Relaxed crystal structures

Hg4ZnTe5 (R3m), relaxed in r2SCAN+rVV10:
{"group": "R3m", "cell": {"a": 4.548, "c": 55.91}, "sites": [["Hg", "3a", 0, 0, 0], ["Hg", "3a", 0, 0, 0.1967], ["Hg", "3a", 0, 0, 0.4015], ["Hg", "3a", 0, 0, 0.5984], ["Zn", "3a", 0, 0, 0.7998], ["Te", "3a", 0, 0, 0.1462], ["Te", "3a", 0, 0, 0.3513], ["Te", "3a", 0, 0, 0.5482], ["Te", "3a", 0, 0, 0.7527], ["Te", "3a", 0, 0, 0.9497]]}

Rb4ZnTe5 (Ibam), relaxed in r2SCAN+rVV10:
{"group": "Ibam", "cell": {"a": 7.354, "b": 14.393, "c": 15.773}, "sites": [["Zn", "4a", 0, 0, 0.25], ["Te", "4c", 0, 0, 0], ["Te", "16k", 0.1894, 0.1072, 0.1415], ["Rb", "16k", 0.1832, 0.3603, 0.1347]]}

Rb4ZnTe5 (C2/c), relaxed in r2SCAN+rVV10:
{"group": "I2/c", "cell": {"a": 13.778, "b": 7.411, "c": 15.732, "beta": 106.12}, "sites": [["Zn", "4e", 0, -0.0521, 0.25], ["Te", "4a", 0, 0, 0], ["Te", "8f", 0.1245, 0.1298, 0.1791], ["Te", "8f", 0.8849, 0.771, 0.1042], ["Rb", "8f", 0.1454, 0.6184, 0.163], ["Rb", "8f", 0.8425, 0.2822, 0.0967]]}

Cs4ZnTe5 (C2/c), relaxed in r2SCAN+rVV10:
{"group": "I2/c", "cell": {"a": 14.323, "b": 7.727, "c": 15.828, "beta": 105.9}, "sites": [["Zn", "4e", 0, -0.049, 0.25], ["Te", "4a", 0, 0, 0], ["Te", "8f", 0.1194, 0.125, 0.1777], ["Te", "8f", 0.8906, 0.781, 0.1052], ["Cs", "8f", 0.1472, 0.6149, 0.1624], ["Cs", "8f", 0.8415, 0.2896, 0.0955]]}

Hg4CdTe5 (Ima2), relaxed in r2SCAN+rVV10:
{"group": "Ima2", "cell": {"a": 16.682, "b": 12.615, "c": 7.452}, "sites": [["Hg", "8c", -0.0079, 0.1516, 0.188], ["Hg", "8c", 0.099, 0.918, 0.6792], ["Cd", "4b", 0.25, 0.8447, 0.2254], ["Te", "8c", 0.0423, 0.1534, 0.8306], ["Te", "8c", 0.1231, 0.9799, 0.3282], ["Te", "4b", 0.25, 0.8656, 0.8425]]}

CdTe (Ima2), relaxed in r2SCAN+rVV10:
{"group": "Ima2", "cell": {"a": 16.63, "b": 12.499, "c": 7.511}, "sites": [["Cd", "8c", 0.0229, 0.1412, 0.188], ["Cd", "8c", 0.1005, 0.9423, 0.6887], ["Cd", "4b", 0.25, 0.8466, 0.1898], ["Te", "8c", 0.0445, 0.1506, 0.8167], ["Te", "8c", 0.117, 0.9619, 0.3174], ["Te", "4b", 0.25, 0.8652, 0.8161]]}

Hg4CdTe5 (P21), relaxed in r2SCAN+rVV10:
{"group": "P2_1", "cell": {"a": 12.039, "b": 7.534, "c": 16.544, "beta": 92.85}, "sites": [["Hg", "2a", 0.454, 0.0084, 0.0901], ["Hg", "2a", 0.822, 0.0488, 0.2006], ["Hg", "2a", 0.2175, 0.0075, 0.2472], ["Cd", "2a", 0.5597, -0.0054, 0.3452], ["Hg", "2a", 0.9179, 0, 0.4351], ["Hg", "2a", 0.2872, -0.0009, 0.532], ["Cd", "2a", 0.6518, -0.0056, 0.6259], ["Hg", "2a", 0.0499, 0.0045, 0.7158], ["Hg", "2a", 0.3697, -0.0287, 0.812], ["Hg", "2a", 0.7097, 0.0463, 0.8624], ["Te", "2a", 0.467, 0.379, 0.0677], ["Te", "2a", 0.8439, 0.3865, 0.143], ["Te", "2a", 0.1846, 0.377, 0.26], ["Te", "2a", 0.5636, 0.3704, 0.3434], ["Te", "2a", 0.9273, 0.3751, 0.4403], ["Te", "2a", 0.2934, 0.3735, 0.5289], ["Te", "2a", 0.653, 0.3702, 0.6213], ["Te", "2a", 0.0077, 0.3752, 0.7125], ["Te", "2a", 0.3785, 0.3622, 0.8054], ["Te", "2a", 0.7639, 0.3861, 0.9094]]}

Hg4CdTe5 (P21), relaxed in r2SCAN+rVV10:
{"group": "P2_1", "cell": {"a": 16.439, "b": 7.542, "c": 19.877, "beta": 110.31}, "sites": [["Hg", "2a", 0.5046, 0.014, 0.08], ["Hg", "2a", 0.807, 0.0559, 0.1566], ["Hg", "2a", 0.1035, 0.0562, 0.2159], ["Hg", "2a", 0.4097, 0.0138, 0.2358], ["Hg", "2a", 0.6849, -0.0009, 0.3028], ["Cd", "2a", 0.9804, -0.0035, 0.359], ["Hg", "2a", 0.2703, -0.0004, 0.415], ["Hg", "2a", 0.5627, 0.0166, 0.4865], ["Cd", "2a", 0.8631, 0.0025, 0.5403], ["Cd", "2a", 0.1574, 0.0027, 0.6009], ["Hg", "2a", 0.4572, 0.005, 0.6669], ["Hg", "2a", 0.7737, 0.0142, 0.7176], ["Hg", "2a", 0.0416, -0.0339, 0.7833], ["Hg", "2a", 0.3249, -0.0227, 0.8396], ["Hg", "2a", 0.5908, 0.0529, 0.8676], ["Te", "2a", 0.5083, 0.3852, 0.0636], ["Te", "2a", 0.8033, 0.3915, 0.1052], ["Te", "2a", 0.093, 0.3935, 0.1638], ["Te", "2a", 0.3812, 0.3815, 0.2454], ["Te", "2a", 0.6859, 0.3759, 0.2996], ["Te", "2a", 0.9805, 0.3729, 0.3587], ["Te", "2a", 0.2755, 0.3775, 0.4211], ["Te", "2a", 0.5743, 0.3855, 0.477], ["Te", "2a", 0.8638, 0.3763, 0.5382], ["Te", "2a", 0.1557, 0.3758, 0.5978], ["Te", "2a", 0.45, 0.3794, 0.6523], ["Te", "2a", 0.74, 0.3813, 0.7203], ["Te", "2a", 0.0398, 0.3648, 0.779], ["Te", "2a", 0.3346, 0.3671, 0.8349], ["Te", "2a", 0.6477, 0.3934, 0.9041]]}

Hg4CdTe5 (P21), relaxed in PBEsol:
{"group": "P2_1", "cell": {"a": 16.438, "b": 7.527, "c": 19.911, "beta": 110.48}, "sites": [["Hg", "2a", 0.5039, 0.014, 0.0761], ["Hg", "2a", 0.8075, 0.0579, 0.1591], ["Hg", "2a", 0.1013, 0.0567, 0.2184], ["Hg", "2a", 0.3976, 0.0103, 0.2345], ["Hg", "2a", 0.6843, 0.0046, 0.3032], ["Cd", "2a", 0.9795, 0.0023, 0.3622], ["Hg", "2a", 0.2726, 0.006, 0.4189], ["Hg", "2a", 0.5663, 0.0121, 0.482], ["Cd", "2a", 0.8631, 0.006, 0.5409], ["Cd", "2a", 0.1575, 0.0065, 0.5997], ["Hg", "2a", 0.4545, 0.0085, 0.6611], ["Hg", "2a", 0.7641, 0.0108, 0.7198], ["Hg", "2a", 0.0416, -0.0264, 0.7811], ["Hg", "2a", 0.324, -0.0111, 0.8359], ["Hg", "2a", 0.5898, 0.0551, 0.8684], ["Te", "2a", 0.5113, 0.387, 0.0655], ["Te", "2a", 0.8027, 0.3942, 0.109], ["Te", "2a", 0.0927, 0.3944, 0.1683], ["Te", "2a", 0.3852, 0.3843, 0.2455], ["Te", "2a", 0.6855, 0.3807, 0.3016], ["Te", "2a", 0.9797, 0.3777, 0.3603], ["Te", "2a", 0.2749, 0.3823, 0.4202], ["Te", "2a", 0.5708, 0.3856, 0.4788], ["Te", "2a", 0.8634, 0.3798, 0.5383], ["Te", "2a", 0.1574, 0.3798, 0.5969], ["Te", "2a", 0.4534, 0.384, 0.6566], ["Te", "2a", 0.7417, 0.384, 0.7177], ["Te", "2a", 0.0405, 0.3676, 0.7748], ["Te", "2a", 0.3356, 0.3735, 0.8342], ["Te", "2a", 0.6466, 0.3942, 0.9054]]}

Hg4GeTe5 (P21), relaxed in r2SCAN+rVV10:
{"group": "P2_1", "cell": {"a": 11.715, "b": 7.305, "c": 16.419, "beta": 90.55}, "sites": [["Hg", "2a", 0.4698, -0.0263, 0.0764], ["Ge", "2a", 0.8504, -0.0274, 0.1324], ["Hg", "2a", 0.1927, 0.0012, 0.235], ["Hg", "2a", 0.549, 0.0049, 0.3495], ["Hg", "2a", 0.8816, 0.0384, 0.4158], ["Hg", "2a", 0.2681, 0.003, 0.5321], ["Hg", "2a", 0.6296, 0.0112, 0.6412], ["Hg", "2a", 0.0396, -0.0261, 0.7216], ["Hg", "2a", 0.3455, 0, 0.8232], ["Ge", "2a", 0.7616, -0.0329, 0.9139], ["Te", "2a", 0.4626, 0.3714, 0.0829], ["Te", "2a", 0.8649, 0.3515, 0.1353], ["Te", "2a", 0.2038, 0.3872, 0.2454], ["Te", "2a", 0.59, 0.3829, 0.3383], ["Te", "2a", 0.956, 0.3916, 0.4429], ["Te", "2a", 0.3112, 0.3809, 0.5205], ["Te", "2a", 0.6726, 0.3862, 0.6286], ["Te", "2a", 0.0353, 0.3777, 0.7277], ["Te", "2a", 0.3599, 0.3869, 0.8068], ["Te", "2a", 0.7535, 0.3423, 0.913]]}

Hg4CdTe5 (P3m1), relaxed in r2SCAN+rVV10:
{"group": "P3m1", "cell": {"a": 4.606, "c": 37.834}, "sites": [["Hg", "1a", 0, 0, 0], ["Hg", "1a", 0, 0, 0.1999], ["Hg", "1a", 0, 0, 0.3996], ["Hg", "1a", 0, 0, 0.5996], ["Hg", "1a", 0, 0, 0.7998], ["Hg", "1b", "1/3", "2/3", 0.4995], ["Hg", "1b", "1/3", "2/3", 0.6997], ["Hg", "1b", "1/3", "2/3", 0.8999], ["Cd", "1b", "1/3", "2/3", 0.0997], ["Cd", "1b", "1/3", "2/3", 0.2994], ["Te", "1a", 0, 0, 0.0749], ["Te", "1a", 0, 0, 0.2747], ["Te", "1a", 0, 0, 0.4744], ["Te", "1a", 0, 0, 0.6745], ["Te", "1a", 0, 0, 0.8746], ["Te", "1b", "1/3", "2/3", 0.1745], ["Te", "1b", "1/3", "2/3", 0.3743], ["Te", "1b", "1/3", "2/3", 0.5744], ["Te", "1b", "1/3", "2/3", 0.7745], ["Te", "1b", "1/3", "2/3", 0.9747]]}

Hg4CdTe5 (I-4), relaxed in r2SCAN+rVV10:
{"group": "I-4", "cell": {"a": 10.318, "c": 6.523}, "sites": [["Cd", "2a", 0, 0, 0], ["Hg", "8g", 0.1999, 0.3999, 0.0001], ["Te", "2c", 0, 0.5, 0.25], ["Te", "8g", 0.1998, 0.9003, 0.2497]]}
